Relaxed point defects in B2PAs (P3m1)

Each is one defect in a periodic cell, named by the atoms that it adds and removes. Nearby atoms may have rearranged, and its site needn't be the most stable one. Unless it was free, the lattice is the bulk crystal's, which may come from another functional.

One interstitial P atom (As27B54P28, charge +3), loosely relaxed in r2SCAN+rVV10:
109
Lattice="9.8218 0 0 4.9109 8.5059 0 0 0 16.2921" pbc="T T T"
B 6.504 1.913 0.002
B 4.91 4.674 0.004
P 14.725 8.498 0.563
P 8.182 4.725 1.945
P 11.459 4.725 1.949
P 9.822 7.561 1.949
P 3.285 1.897 1.952
P 6.531 1.896 1.955
P 9.823 1.953 2.003
P 4.91 4.708 1.956
P 6.603 7.529 2.003
P 13.035 7.527 2.008
B 4.911 0.944 2.604
B 1.663 0.961 2.608
B 8.162 0.962 2.608
B 3.273 3.783 2.605
B 6.554 3.784 2.605
B 9.827 3.834 2.617
B 4.912 6.588 2.609
B 8.235 6.597 2.618
B 11.413 6.591 2.62
P 1.641 0.948 4.594
P 4.912 0.948 4.584
P 8.183 0.95 4.594
P 3.276 3.782 4.584
P 6.55 3.782 4.585
P 9.825 3.791 4.594
P 4.913 6.613 4.595
P 8.195 6.615 4.594
P 11.452 6.613 4.595
B 3.276 1.892 5.228
B 6.542 1.892 5.228
B 9.82 1.891 5.225
B 4.91 4.719 5.228
B 8.181 4.724 5.231
B 11.462 4.722 5.234
B 6.548 7.559 5.225
B 9.821 7.565 5.234
B 13.092 7.559 5.225
P 3.273 1.89 7.213
P 6.547 1.891 7.212
P 9.821 1.891 7.211
P 4.911 4.725 7.212
P 8.184 4.725 7.211
P 11.46 4.725 7.213
P 6.548 7.56 7.211
P 9.822 7.563 7.213
P 13.095 7.56 7.212
B 1.639 0.947 7.834
B 4.913 0.949 7.836
B 8.187 0.948 7.835
B 3.277 3.783 7.836
B 6.551 3.784 7.835
B 9.825 3.784 7.836
B 4.913 6.618 7.835
B 8.188 6.619 7.836
B 11.461 6.618 7.838
As 1.641 0.949 9.922
As 4.912 0.947 9.924
As 8.183 0.949 9.923
As 3.275 3.782 9.924
As 6.552 3.783 9.922
As 9.825 3.784 9.923
As 4.913 6.614 9.923
As 8.189 6.618 9.923
As 11.459 6.616 9.925
B 3.276 1.891 10.63
B 6.545 1.893 10.63
B 9.822 1.891 10.626
B 4.911 4.721 10.63
B 8.186 4.726 10.635
B 11.46 4.725 10.638
B 6.549 7.561 10.626
B 9.822 7.563 10.638
B 13.096 7.561 10.627
As 3.284 1.896 12.7
As 6.533 1.899 12.7
As 9.82 1.902 12.692
As 4.911 4.708 12.699
As 8.185 4.726 12.704
As 11.461 4.724 12.707
As 6.557 7.554 12.693
As 9.822 7.564 12.707
As 13.085 7.555 12.694
B 1.636 0.946 13.375
B 4.911 0.945 13.438
B 8.184 0.948 13.378
B 3.273 3.782 13.438
B 6.553 3.784 13.434
B 9.822 3.787 13.43
B 4.912 6.613 13.378
B 8.191 6.614 13.429
B 11.455 6.614 13.431
As 1.742 1.009 15.426
As 8.071 1.015 15.423
As 4.913 6.48 15.423
As 4.91 0.95 15.508
As 3.275 3.78 15.507
As 6.555 3.784 15.504
As 9.829 3.826 15.491
As 8.228 6.603 15.49
As 11.417 6.595 15.49
B 3.313 1.913 16.29
B 9.83 1.904 16.266
B 8.178 4.724 16.274
B 11.473 4.721 16.278
B 6.563 7.563 16.269
B 9.824 7.578 16.278
B 13.087 7.559 16.275

One interstitial P atom (As27B54P28, charge -1), loosely relaxed in r2SCAN+rVV10:
109
Lattice="9.8218 0 0 4.9109 8.5059 0 0 0 16.2921" pbc="T T T"
B 3.219 1.88 0.012
B 11.407 4.688 0.012
P 9.468 1.035 1.429
P 6.539 1.883 1.918
P 13.013 7.517 1.945
P 9.824 7.563 1.946
P 3.434 1.895 1.981
P 10.77 2.426 2.015
P 8.225 4.718 1.954
P 4.957 4.764 1.954
P 11.502 4.806 1.972
P 6.542 7.647 1.958
B 8.007 0.861 2.581
B 4.995 0.958 2.593
B 3.347 3.82 2.615
B 6.591 3.781 2.591
B 8.188 6.628 2.591
B 11.45 6.624 2.602
B 4.91 6.664 2.599
B 9.909 3.958 2.717
B 1.963 0.956 2.773
P 8.217 0.961 4.539
P 4.956 0.963 4.575
P 3.306 3.801 4.593
P 6.578 3.792 4.579
P 9.849 3.831 4.633
P 4.932 6.639 4.582
P 8.207 6.63 4.578
P 11.479 6.635 4.577
P 1.72 0.948 4.656
B 6.583 1.898 5.228
B 9.857 1.903 5.208
B 4.935 4.741 5.236
B 9.842 7.575 5.231
B 13.114 7.583 5.226
B 3.323 1.913 5.269
B 8.2 4.747 5.257
B 11.489 4.749 5.259
B 6.575 7.564 5.261
P 3.296 1.906 7.238
P 6.562 1.898 7.214
P 9.83 1.895 7.208
P 4.923 4.735 7.219
P 8.188 4.738 7.231
P 11.474 4.735 7.232
P 6.558 7.56 7.233
P 9.827 7.569 7.214
P 13.103 7.57 7.212
B 1.65 0.955 7.857
B 4.925 0.952 7.856
B 8.196 0.953 7.851
B 3.29 3.796 7.87
B 6.556 3.792 7.857
B 9.83 3.789 7.855
B 4.92 6.623 7.856
B 8.195 6.626 7.866
B 11.465 6.627 7.854
As 1.626 0.948 9.949
As 4.896 0.943 9.938
As 8.17 0.942 9.942
As 6.536 3.788 9.943
As 9.81 3.776 9.947
As 4.903 6.611 9.941
As 11.442 6.609 9.94
As 3.268 3.785 9.955
As 8.177 6.616 9.953
B 6.519 1.896 10.637
B 13.079 7.542 10.64
B 3.261 1.893 10.663
B 9.803 1.885 10.661
B 4.898 4.726 10.678
B 8.171 4.723 10.67
B 11.443 4.717 10.669
B 6.533 7.556 10.665
B 9.809 7.559 10.67
As 3.239 1.888 12.734
As 6.485 1.891 12.692
As 9.774 1.87 12.731
As 8.158 4.717 12.746
As 11.424 4.701 12.745
As 6.522 7.547 12.739
As 13.053 7.517 12.697
As 9.789 7.55 12.743
As 4.883 4.722 12.757
B 8.093 0.902 13.331
B 1.613 0.933 13.431
B 4.871 0.939 13.45
B 3.247 3.774 13.482
B 6.523 3.771 13.462
B 9.787 3.766 13.464
B 4.88 6.619 13.469
B 8.157 6.607 13.472
B 11.42 6.592 13.452
As 8.014 0.867 15.345
As 1.586 0.946 15.488
As 4.847 0.945 15.524
As 9.767 3.74 15.542
As 6.517 3.777 15.539
As 11.404 6.569 15.524
As 3.242 3.772 15.57
As 4.878 6.627 15.551
As 8.151 6.615 15.552
B 9.622 1.782 16.006
B 6.488 1.875 16.238
B 4.887 4.732 16.278
B 8.158 4.715 16.279
B 13.028 7.533 16.252
B 6.516 7.585 16.282
B 9.794 7.556 16.266

One interstitial P atom (As27B54P28, charge +2, atomic moments summing to 0.6 μB), relaxed in r2SCAN+rVV10:
109
Lattice="9.8218 0 0 4.9109 8.5059 0 0 0 16.2921" pbc="T T T"
P 4.913 8.496 0.61
P 3.283 1.895 1.945
P 6.535 1.897 1.943
P 4.911 4.71 1.945
P 8.188 4.727 1.946
P 11.462 4.73 1.948
P 9.827 7.561 1.949
P 9.821 1.962 1.995
P 6.614 7.522 1.998
P 13.05 7.533 1.998
B 4.914 0.947 2.598
B 1.667 0.962 2.608
B 8.164 0.969 2.609
B 3.276 3.783 2.598
B 6.556 3.785 2.597
B 9.835 3.829 2.618
B 4.923 6.586 2.61
B 8.24 6.603 2.621
B 11.424 6.6 2.612
P 1.645 0.95 4.589
P 4.914 0.949 4.58
P 8.184 0.952 4.59
P 3.278 3.783 4.58
P 6.554 3.784 4.579
P 9.828 3.794 4.59
P 4.917 6.611 4.591
P 8.201 6.614 4.592
P 11.456 6.615 4.588
B 3.278 1.892 5.228
B 6.544 1.894 5.227
B 9.823 1.894 5.225
B 4.912 4.719 5.227
B 8.186 4.726 5.233
B 11.463 4.726 5.233
B 6.552 7.559 5.225
B 9.824 7.565 5.235
B 13.096 7.56 5.223
P 3.275 1.891 7.21
P 6.547 1.892 7.209
P 9.822 1.891 7.21
P 4.911 4.724 7.209
P 8.185 4.726 7.212
P 11.461 4.726 7.212
P 6.549 7.56 7.21
P 9.823 7.564 7.213
P 13.096 7.561 7.21
B 1.64 0.948 7.837
B 4.913 0.949 7.838
B 8.187 0.949 7.836
B 3.277 3.783 7.838
B 6.552 3.784 7.837
B 9.825 3.785 7.839
B 4.914 6.618 7.836
B 8.189 6.619 7.84
B 11.462 6.619 7.84
As 1.637 0.946 9.925
As 4.909 0.946 9.923
As 8.182 0.948 9.925
As 3.272 3.781 9.923
As 6.551 3.783 9.921
As 9.824 3.784 9.927
As 4.911 6.614 9.925
As 8.188 6.617 9.927
As 11.458 6.617 9.928
B 3.273 1.89 10.632
B 6.539 1.893 10.629
B 9.819 1.891 10.633
B 4.909 4.718 10.629
B 8.183 4.725 10.64
B 11.459 4.725 10.642
B 6.547 7.558 10.633
B 9.821 7.563 10.643
B 13.094 7.561 10.633
As 3.276 1.892 12.701
As 6.53 1.898 12.694
As 9.815 1.902 12.701
As 4.908 4.707 12.695
As 8.182 4.724 12.71
As 11.46 4.724 12.713
As 6.554 7.55 12.7
As 9.82 7.564 12.714
As 13.084 7.556 12.701
B 1.632 0.943 13.385
B 4.906 0.948 13.437
B 8.172 0.953 13.379
B 3.273 3.777 13.437
B 6.548 3.781 13.433
B 9.821 3.791 13.437
B 4.91 6.603 13.379
B 8.192 6.612 13.436
B 11.453 6.614 13.436
As 1.72 0.997 15.434
As 8.072 1.021 15.422
As 4.915 6.482 15.423
As 4.9 0.95 15.508
As 3.269 3.772 15.508
As 6.552 3.784 15.505
As 9.83 3.833 15.5
As 8.233 6.599 15.499
As 11.424 6.598 15.498
B 13.113 7.576 16.249
B 3.299 1.905 16.278
B 6.497 1.912 16.275
B 9.804 1.883 16.268
B 4.905 4.673 16.278
B 8.18 4.725 16.273
B 11.472 4.726 16.275
B 6.542 7.549 16.272
B 9.827 7.575 16.276

One interstitial As atom (As28B54P27, charge +1), loosely relaxed in r2SCAN+rVV10:
109
Lattice="9.8218 0 0 4.9109 8.5059 0 0 0 16.2921" pbc="T T T"
P 6.64 1.926 1.907
P 9.746 1.927 1.891
P 3.534 2.068 1.926
P 4.938 4.733 1.917
P 8.212 4.744 1.927
P 11.479 4.733 1.929
P 6.472 7.435 1.889
P 9.846 7.591 1.927
P 13.09 7.557 1.931
B 5.106 0.992 2.584
B 8.18 0.965 2.584
B 6.589 3.805 2.587
B 9.849 3.795 2.597
B 3.337 3.874 2.595
B 4.88 6.55 2.584
B 8.19 6.644 2.588
B 11.462 6.622 2.589
B 1.014 0.598 2.68
As 2.91 0.819 3.684
P 0.889 0.618 4.521
P 5.163 1.003 4.611
P 8.155 0.965 4.578
P 3.343 3.832 4.565
P 6.597 3.815 4.575
P 9.838 3.806 4.573
P 4.882 6.527 4.575
P 11.47 6.608 4.575
P 8.194 6.668 4.565
B 3.561 2.013 5.197
B 4.934 4.711 5.244
B 11.486 4.712 5.233
B 8.21 4.77 5.23
B 13.092 7.547 5.233
B 9.867 7.589 5.237
B 6.662 1.954 5.273
B 9.691 1.973 5.299
B 6.467 7.437 5.273
P 3.289 1.875 7.159
P 6.572 1.901 7.241
P 9.802 1.902 7.247
P 4.92 4.718 7.223
P 8.195 4.736 7.217
P 11.471 4.718 7.217
P 6.533 7.537 7.231
P 9.838 7.563 7.218
P 13.098 7.558 7.225
B 1.64 0.942 7.804
B 4.923 0.949 7.843
B 3.286 3.767 7.837
B 8.196 6.623 7.85
B 8.19 0.942 7.88
B 6.564 3.79 7.863
B 9.829 3.792 7.862
B 4.907 6.607 7.869
B 11.469 6.612 7.856
As 1.651 0.948 9.922
As 4.92 0.949 9.94
As 3.281 3.772 9.936
As 8.193 6.622 9.943
As 11.467 6.614 9.947
As 8.194 0.943 9.962
As 6.56 3.787 9.95
As 9.831 3.785 9.951
As 4.914 6.612 9.955
B 3.281 1.886 10.658
B 6.554 1.894 10.662
B 9.837 1.888 10.658
B 4.914 4.718 10.66
B 8.193 4.731 10.661
B 11.469 4.722 10.661
B 6.552 7.566 10.655
B 9.828 7.563 10.658
B 13.099 7.556 10.665
As 3.281 1.884 12.738
As 6.557 1.894 12.733
As 9.837 1.889 12.738
As 4.917 4.72 12.732
As 8.195 4.731 12.732
As 11.468 4.725 12.736
As 6.554 7.565 12.736
As 9.829 7.563 12.734
As 13.098 7.558 12.73
B 8.197 0.944 13.44
B 6.562 3.787 13.446
B 9.832 3.785 13.447
B 4.915 6.615 13.438
B 1.651 0.947 13.473
B 4.924 0.95 13.455
B 3.283 3.775 13.454
B 8.195 6.622 13.451
B 11.466 6.617 13.452
As 4.931 0.95 15.528
As 8.195 0.942 15.504
As 3.285 3.779 15.529
As 6.566 3.79 15.511
As 9.834 3.787 15.515
As 4.904 6.609 15.501
As 8.195 6.622 15.522
As 11.466 6.615 15.522
As 1.642 0.941 15.559
B 6.573 1.902 16.242
B 9.816 1.898 16.24
B 4.924 4.723 16.249
B 6.535 7.538 16.239
B 3.287 1.879 16.285
B 8.2 4.731 16.254
B 11.47 4.723 16.26
B 9.832 7.567 16.258
B 13.099 7.561 16.254

One interstitial As atom (As28B54P27, charge +3), loosely relaxed in r2SCAN+rVV10:
109
Lattice="9.8218 0 0 4.9109 8.5059 0 0 0 16.2921" pbc="T T T"
As 4.918 8.505 0.708
P 3.287 1.897 1.942
P 6.528 1.898 1.943
P 4.909 4.704 1.943
P 8.182 4.725 1.942
P 11.461 4.728 1.944
P 9.825 7.561 1.945
P 9.817 2.009 2.017
P 6.651 7.498 2.019
P 12.997 7.504 2.021
B 4.911 0.945 2.601
B 1.674 0.967 2.616
B 8.148 0.971 2.619
B 3.273 3.782 2.6
B 6.552 3.783 2.601
B 9.829 3.862 2.632
B 4.915 6.571 2.619
B 8.26 6.584 2.633
B 11.395 6.581 2.634
P 1.64 0.948 4.598
P 4.911 0.947 4.582
P 8.182 0.95 4.6
P 3.275 3.781 4.581
P 6.551 3.783 4.582
P 9.825 3.797 4.604
P 4.912 6.612 4.6
P 8.2 6.611 4.604
P 11.448 6.611 4.605
B 3.276 1.892 5.226
B 6.54 1.893 5.227
B 9.819 1.893 5.228
B 4.909 4.717 5.226
B 8.18 4.722 5.238
B 11.463 4.722 5.24
B 6.549 7.557 5.227
B 9.821 7.567 5.241
B 13.091 7.558 5.229
P 3.273 1.89 7.21
P 6.545 1.891 7.21
P 9.82 1.891 7.214
P 4.91 4.723 7.209
P 8.183 4.725 7.216
P 11.46 4.724 7.217
P 6.547 7.559 7.213
P 9.821 7.563 7.218
P 13.094 7.56 7.215
B 1.64 0.948 7.835
B 4.912 0.95 7.837
B 8.185 0.949 7.835
B 3.277 3.782 7.836
B 6.55 3.783 7.836
B 9.824 3.784 7.839
B 4.913 6.616 7.835
B 8.188 6.618 7.839
B 11.46 6.618 7.84
As 1.639 0.948 9.922
As 4.911 0.946 9.922
As 8.184 0.948 9.923
As 3.274 3.782 9.921
As 6.552 3.783 9.92
As 9.824 3.783 9.923
As 4.911 6.615 9.922
As 8.188 6.618 9.924
As 11.46 6.618 9.925
B 3.275 1.891 10.627
B 6.543 1.893 10.627
B 9.82 1.892 10.627
B 4.91 4.72 10.627
B 8.185 4.726 10.634
B 11.46 4.725 10.635
B 6.547 7.56 10.626
B 9.821 7.562 10.635
B 13.095 7.561 10.628
As 3.283 1.895 12.697
As 6.533 1.898 12.695
As 9.819 1.903 12.692
As 4.911 4.709 12.694
As 8.183 4.726 12.702
As 11.461 4.725 12.702
As 6.557 7.552 12.692
As 9.822 7.564 12.703
As 13.085 7.556 12.695
B 1.635 0.946 13.37
B 4.911 0.946 13.434
B 8.181 0.95 13.374
B 3.273 3.782 13.432
B 6.552 3.783 13.43
B 9.823 3.791 13.422
B 4.912 6.611 13.373
B 8.193 6.614 13.423
B 11.454 6.614 13.423
As 1.735 1.006 15.417
As 8.082 1.013 15.42
As 4.916 6.488 15.419
As 4.91 0.948 15.505
As 3.273 3.779 15.503
As 6.556 3.784 15.501
As 9.831 3.841 15.484
As 8.242 6.596 15.484
As 11.415 6.593 15.482
B 9.82 1.961 16.238
B 6.609 7.527 16.24
B 13.047 7.535 16.246
B 3.307 1.91 16.277
B 6.508 1.911 16.279
B 4.909 4.679 16.279
B 8.18 4.724 16.27
B 11.471 4.726 16.272
B 9.828 7.573 16.272

One interstitial As atom (As28B54P27, charge -1), loosely relaxed in r2SCAN+rVV10:
109
Lattice="9.8218 0 0 4.9109 8.5059 0 0 0 16.2921" pbc="T T T"
As 10.266 2.132 1.785
P 3.329 1.887 1.907
P 6.48 1.862 1.915
P 4.952 4.725 1.931
P 8.235 4.729 1.928
P 11.527 4.805 1.909
P 13.11 7.519 1.923
P 6.587 7.566 1.922
P 9.849 7.567 1.928
B 1.83 0.903 2.588
B 4.898 0.968 2.572
B 6.6 3.745 2.583
B 3.312 3.795 2.571
B 9.938 3.989 2.594
B 4.943 6.634 2.583
B 8.211 6.612 2.567
B 11.515 6.62 2.573
B 7.743 0.661 2.752
P 8.798 1.9 3.648
P 1.739 0.957 4.544
P 4.815 0.958 4.571
P 6.596 3.73 4.558
P 3.312 3.796 4.559
P 9.954 3.903 4.57
P 4.922 6.639 4.564
P 8.182 6.598 4.559
P 11.466 6.579 4.568
P 7.549 0.6 4.66
B 10.06 2.009 5.087
B 3.269 1.896 5.22
B 4.951 4.728 5.201
B 8.227 4.704 5.215
B 11.525 4.77 5.232
B 6.557 7.573 5.212
B 9.807 7.55 5.21
B 6.321 1.886 5.31
B 13.053 7.431 5.293
P 9.807 1.883 7.091
P 3.262 1.885 7.196
P 6.49 1.884 7.234
P 4.916 4.721 7.189
P 8.188 4.717 7.194
P 11.468 4.725 7.201
P 13.081 7.523 7.23
P 6.545 7.559 7.193
P 9.816 7.552 7.2
B 8.168 0.94 7.781
B 1.619 0.953 7.805
B 3.281 3.779 7.834
B 6.546 3.78 7.841
B 9.828 3.764 7.804
B 4.916 6.608 7.843
B 8.183 6.611 7.829
B 4.887 0.933 7.861
B 11.449 6.606 7.859
As 4.901 0.937 9.938
As 8.187 0.948 9.9
As 1.63 0.95 9.91
As 3.284 3.782 9.924
As 6.552 3.782 9.928
As 9.829 3.772 9.908
As 4.918 6.61 9.93
As 8.187 6.614 9.921
As 11.457 6.615 9.938
B 3.268 1.892 10.642
B 6.546 1.886 10.638
B 9.817 1.887 10.64
B 8.189 4.722 10.636
B 11.463 4.72 10.64
B 6.55 7.561 10.638
B 13.099 7.562 10.638
B 4.916 4.722 10.654
B 9.818 7.553 10.655
As 3.281 1.892 12.712
As 6.559 1.886 12.715
As 9.828 1.893 12.719
As 4.922 4.725 12.729
As 8.191 4.727 12.708
As 11.471 4.729 12.71
As 6.557 7.558 12.712
As 9.825 7.557 12.722
As 13.104 7.566 12.716
B 1.654 0.94 13.42
B 4.92 0.945 13.431
B 8.192 0.946 13.447
B 3.285 3.782 13.442
B 6.564 3.778 13.443
B 9.833 3.798 13.418
B 4.921 6.621 13.443
B 8.194 6.615 13.442
B 11.471 6.622 13.434
As 1.665 0.945 15.48
As 4.925 0.947 15.501
As 8.194 0.949 15.527
As 3.295 3.785 15.515
As 6.57 3.778 15.522
As 9.848 3.806 15.476
As 4.928 6.624 15.52
As 8.201 6.616 15.517
As 11.479 6.627 15.505
B 9.856 1.915 16.15
B 3.287 1.891 16.242
B 11.483 4.739 16.242
B 6.565 7.568 16.247
B 9.837 7.563 16.248
B 6.548 1.881 16.25
B 4.933 4.73 16.253
B 8.211 4.723 16.25
B 13.11 7.563 16.254

One interstitial As atom (As28B54P27, charge +2, atomic moments summing to 0.5 μB), relaxed in r2SCAN+rVV10:
109
Lattice="9.8218 0 0 4.9109 8.5059 0 0 0 16.2921" pbc="T T T"
As 4.901 8.467 0.826
P 3.281 1.892 1.935
P 6.528 1.898 1.932
P 4.908 4.701 1.935
P 8.191 4.728 1.939
P 11.459 4.732 1.941
P 9.831 7.56 1.944
P 9.807 2.041 1.986
P 6.682 7.454 2.003
P 12.975 7.484 2.019
B 4.912 0.946 2.594
B 1.671 0.958 2.602
B 8.149 0.979 2.606
B 3.27 3.782 2.593
B 6.559 3.787 2.593
B 9.837 3.866 2.64
B 4.927 6.565 2.605
B 8.288 6.587 2.641
B 11.389 6.585 2.63
P 1.639 0.947 4.583
P 4.913 0.949 4.575
P 8.185 0.953 4.587
P 3.275 3.783 4.575
P 6.555 3.785 4.576
P 9.827 3.803 4.603
P 4.917 6.611 4.587
P 8.208 6.611 4.603
P 11.45 6.614 4.599
B 3.275 1.892 5.221
B 6.543 1.895 5.222
B 9.822 1.896 5.222
B 4.911 4.718 5.222
B 8.185 4.726 5.241
B 11.464 4.726 5.24
B 6.552 7.557 5.222
B 9.824 7.568 5.241
B 13.095 7.56 5.221
P 3.273 1.891 7.206
P 6.546 1.892 7.207
P 9.822 1.892 7.209
P 4.911 4.724 7.206
P 8.184 4.727 7.217
P 11.462 4.727 7.216
P 6.549 7.561 7.208
P 9.823 7.566 7.217
P 13.097 7.562 7.208
B 1.64 0.948 7.835
B 4.913 0.951 7.836
B 8.187 0.95 7.835
B 3.278 3.783 7.836
B 6.551 3.784 7.836
B 9.826 3.785 7.84
B 4.914 6.618 7.834
B 8.189 6.621 7.84
B 11.463 6.621 7.84
As 1.637 0.947 9.925
As 4.908 0.948 9.922
As 8.182 0.951 9.924
As 3.274 3.781 9.922
As 6.549 3.784 9.919
As 9.824 3.783 9.925
As 4.911 6.615 9.924
As 8.187 6.619 9.925
As 11.461 6.62 9.925
B 3.272 1.891 10.634
B 6.539 1.894 10.629
B 9.819 1.892 10.634
B 4.909 4.719 10.63
B 8.183 4.726 10.633
B 11.46 4.727 10.635
B 6.547 7.56 10.633
B 9.822 7.563 10.636
B 13.096 7.563 10.632
As 3.274 1.891 12.704
As 6.53 1.898 12.695
As 9.815 1.902 12.702
As 4.907 4.709 12.697
As 8.184 4.726 12.7
As 11.461 4.727 12.702
As 6.555 7.552 12.701
As 9.822 7.564 12.704
As 13.086 7.56 12.7
B 1.63 0.942 13.391
B 4.907 0.946 13.435
B 8.172 0.955 13.382
B 3.27 3.779 13.434
B 6.551 3.784 13.43
B 9.823 3.797 13.421
B 4.91 6.607 13.381
B 8.196 6.612 13.424
B 11.455 6.615 13.425
As 1.698 0.988 15.445
As 8.098 1.024 15.43
As 4.926 6.498 15.43
As 4.902 0.947 15.507
As 3.267 3.772 15.507
As 6.554 3.785 15.502
As 9.831 3.848 15.481
As 8.247 6.594 15.485
As 11.427 6.599 15.488
B 13.064 7.55 16.235
B 3.289 1.897 16.267
B 6.505 1.908 16.264
B 9.798 1.948 16.251
B 4.904 4.677 16.268
B 8.183 4.727 16.265
B 11.469 4.734 16.267
B 6.595 7.506 16.255
B 9.834 7.57 16.269

P in place of one B atom (As27B53P28, charge +2), loosely relaxed in r2SCAN+rVV10:
108
Lattice="9.8218 0 0 4.9109 8.5059 0 0 0 16.2921" pbc="T T T"
P 4.905 4.723 1.944
P 9.82 7.563 1.946
P 3.278 1.891 1.951
P 6.54 1.895 1.952
P 8.173 4.732 1.957
P 11.46 4.732 1.953
P 6.545 7.551 1.956
P 13.094 7.554 1.953
P 9.82 1.892 2.132
B 1.665 0.93 2.621
B 4.912 0.945 2.602
B 8.159 0.933 2.619
B 3.274 3.783 2.599
B 6.544 3.785 2.601
B 9.82 3.818 2.621
B 4.91 6.614 2.601
B 8.19 6.622 2.605
B 11.456 6.622 2.603
P 1.647 0.942 4.605
P 4.912 0.948 4.585
P 8.177 0.943 4.604
P 3.274 3.783 4.583
P 6.546 3.784 4.584
P 9.821 3.796 4.605
P 4.911 6.616 4.585
P 8.186 6.62 4.587
P 11.459 6.62 4.586
B 3.276 1.893 5.236
B 6.54 1.894 5.235
B 9.82 1.891 5.236
B 4.907 4.725 5.23
B 8.176 4.73 5.237
B 11.461 4.729 5.236
B 6.545 7.554 5.236
B 9.82 7.562 5.231
B 13.094 7.555 5.236
P 3.273 1.891 7.219
P 6.544 1.892 7.219
P 9.819 1.891 7.222
P 4.907 4.726 7.215
P 8.18 4.728 7.22
P 11.457 4.728 7.22
P 6.545 7.559 7.22
P 9.819 7.562 7.214
P 13.094 7.56 7.22
B 1.637 0.948 7.848
B 4.912 0.947 7.846
B 8.186 0.948 7.849
B 3.275 3.784 7.846
B 6.546 3.785 7.846
B 9.822 3.784 7.848
B 4.911 6.617 7.847
B 8.187 6.62 7.847
B 11.458 6.621 7.848
As 1.637 0.947 9.939
As 4.911 0.946 9.934
As 8.185 0.948 9.94
As 3.274 3.784 9.934
As 6.546 3.785 9.934
As 9.821 3.783 9.94
As 4.911 6.614 9.935
As 8.187 6.621 9.934
As 11.458 6.621 9.936
B 3.274 1.892 10.644
B 6.544 1.893 10.644
B 8.18 4.729 10.643
B 11.457 4.729 10.644
B 6.545 7.558 10.643
B 13.095 7.559 10.645
B 9.821 1.891 10.655
B 4.907 4.724 10.654
B 9.82 7.562 10.653
As 3.282 1.895 12.712
As 6.539 1.897 12.713
As 9.821 1.893 12.735
As 4.906 4.723 12.727
As 8.17 4.734 12.71
As 11.465 4.733 12.711
As 6.544 7.545 12.71
As 13.096 7.548 12.713
As 9.822 7.562 12.725
B 1.648 0.936 13.407
B 4.913 0.949 13.446
B 8.177 0.941 13.41
B 3.269 3.78 13.446
B 6.548 3.783 13.445
B 9.818 3.801 13.408
B 4.911 6.615 13.446
B 8.187 6.62 13.444
B 11.46 6.619 13.446
As 1.792 0.843 15.458
As 4.919 0.948 15.521
As 8.047 0.865 15.461
As 3.269 3.779 15.515
As 6.536 3.787 15.514
As 9.81 3.976 15.46
As 4.908 6.603 15.516
As 8.19 6.624 15.52
As 11.461 6.627 15.521
B 3.299 1.899 16.28
B 6.528 1.91 16.28
P 9.837 1.906 16.271
B 4.899 4.719 16.271
B 8.145 4.741 16.287
B 11.48 4.747 16.281
B 6.537 7.524 16.287
B 13.102 7.535 16.282
B 9.823 7.566 16.273

P in place of one B atom (As27B53P28, charge +1, atomic moments summing to 0.4 μB), loosely relaxed in r2SCAN+rVV10:
108
Lattice="9.8218 0 0 4.9109 8.5059 0 0 0 16.2921" pbc="T T T"
P 9.842 1.791 0.009
P 3.281 1.891 1.944
P 6.541 1.895 1.944
P 4.905 4.733 1.937
P 11.457 4.731 1.95
P 6.547 7.566 1.947
P 9.821 7.568 1.943
P 13.094 7.571 1.941
P 8.179 4.732 1.954
P 9.832 1.918 2.134
B 1.67 0.947 2.612
B 4.917 0.956 2.595
B 8.162 0.953 2.607
B 3.276 3.786 2.592
B 6.543 3.789 2.593
B 9.822 3.827 2.639
B 4.91 6.627 2.59
B 8.189 6.629 2.596
B 11.461 6.631 2.594
P 1.651 0.95 4.596
P 4.914 0.953 4.577
P 8.177 0.952 4.593
P 3.275 3.788 4.577
P 6.547 3.789 4.578
P 9.822 3.811 4.612
P 4.911 6.624 4.576
P 8.187 6.627 4.58
P 11.461 6.628 4.577
B 3.279 1.896 5.232
B 6.541 1.897 5.231
B 9.822 1.9 5.229
B 4.908 4.731 5.225
B 8.177 4.738 5.239
B 11.463 4.739 5.238
B 6.547 7.562 5.232
B 9.821 7.568 5.228
B 13.094 7.563 5.23
P 3.273 1.894 7.216
P 6.545 1.895 7.216
P 9.819 1.893 7.217
P 4.908 4.729 7.211
P 8.18 4.731 7.221
P 11.458 4.73 7.22
P 6.545 7.562 7.216
P 9.82 7.563 7.212
P 13.094 7.563 7.215
B 4.912 0.949 7.845
B 1.637 0.951 7.85
B 8.186 0.951 7.849
B 3.276 3.787 7.848
B 6.545 3.788 7.848
B 4.911 6.62 7.846
B 8.187 6.623 7.85
B 11.458 6.623 7.848
B 9.822 3.785 7.851
As 1.637 0.947 9.942
As 4.911 0.946 9.932
As 8.184 0.948 9.943
As 3.274 3.786 9.937
As 6.544 3.787 9.936
As 9.819 3.78 9.944
As 4.91 6.615 9.934
As 8.187 6.62 9.939
As 11.456 6.619 9.938
B 3.275 1.893 10.646
B 6.54 1.895 10.644
B 6.545 7.557 10.648
B 13.093 7.557 10.646
B 9.82 1.888 10.666
B 4.906 4.727 10.659
B 8.18 4.727 10.652
B 11.455 4.726 10.651
B 9.82 7.563 10.66
As 3.282 1.895 12.713
As 6.534 1.897 12.711
As 4.905 4.726 12.734
As 8.175 4.724 12.722
As 11.457 4.724 12.722
As 6.549 7.542 12.716
As 13.089 7.544 12.713
As 9.821 7.563 12.734
As 9.819 1.875 12.751
B 1.662 0.931 13.414
B 8.154 0.931 13.409
B 3.269 3.78 13.45
B 6.545 3.782 13.45
B 9.818 3.781 13.429
B 4.909 6.62 13.45
B 4.912 0.952 13.453
B 8.189 6.612 13.451
B 11.456 6.612 13.453
As 7.969 0.855 15.437
As 1.85 0.846 15.452
As 4.918 0.954 15.526
As 3.273 3.78 15.521
As 6.533 3.785 15.521
As 9.811 3.878 15.491
As 4.908 6.63 15.52
As 8.199 6.607 15.527
As 11.453 6.605 15.528
B 3.309 1.902 16.279
B 6.512 1.91 16.277
B 4.9 4.736 16.262
B 8.162 4.717 16.284
B 11.462 4.716 16.281
B 6.554 7.531 16.277
B 13.083 7.536 16.27
B 9.824 7.565 16.27
